Relaxed surfaces of Ti3Sb4Co2Cu2 (R-3m)

Miller indices refer to the conventional cell with roughly a = 4.1 Å, c = 41.8 Å. A slab's termination, or an adsorbate's site, needn't be the most stable one. Unless it was free, the lattice is the bulk crystal's, which may come from another functional.

A (0001) slab (4 Co, 4 Cu, 8 Sb and 6 Ti atoms), relaxed in r2SCAN:
22
Lattice="4.1424 0 0 0 7.1658 0 0 0 26.7003" pbc="T T F"
Cu 2.071 3.575 7.556
Cu 0 7.158 7.556
Sb 0 2.383 8.289
Sb 2.071 5.966 8.289
Ti 2.071 3.576 10.025
Ti 0 7.159 10.025
Co 0 2.382 10.865
Co 2.071 5.964 10.865
Sb 2.071 1.188 11.729
Sb 0 4.771 11.729
Ti 0 2.382 13.35
Ti 2.071 5.964 13.35
Sb 2.071 3.575 14.971
Sb 0 7.158 14.971
Co 0 2.382 15.835
Co 2.071 5.964 15.835
Ti 2.071 1.187 16.676
Ti 0 4.77 16.676
Sb 0 2.38 18.411
Sb 2.071 5.963 18.411
Cu 2.071 1.188 19.144
Cu 0 4.771 19.144
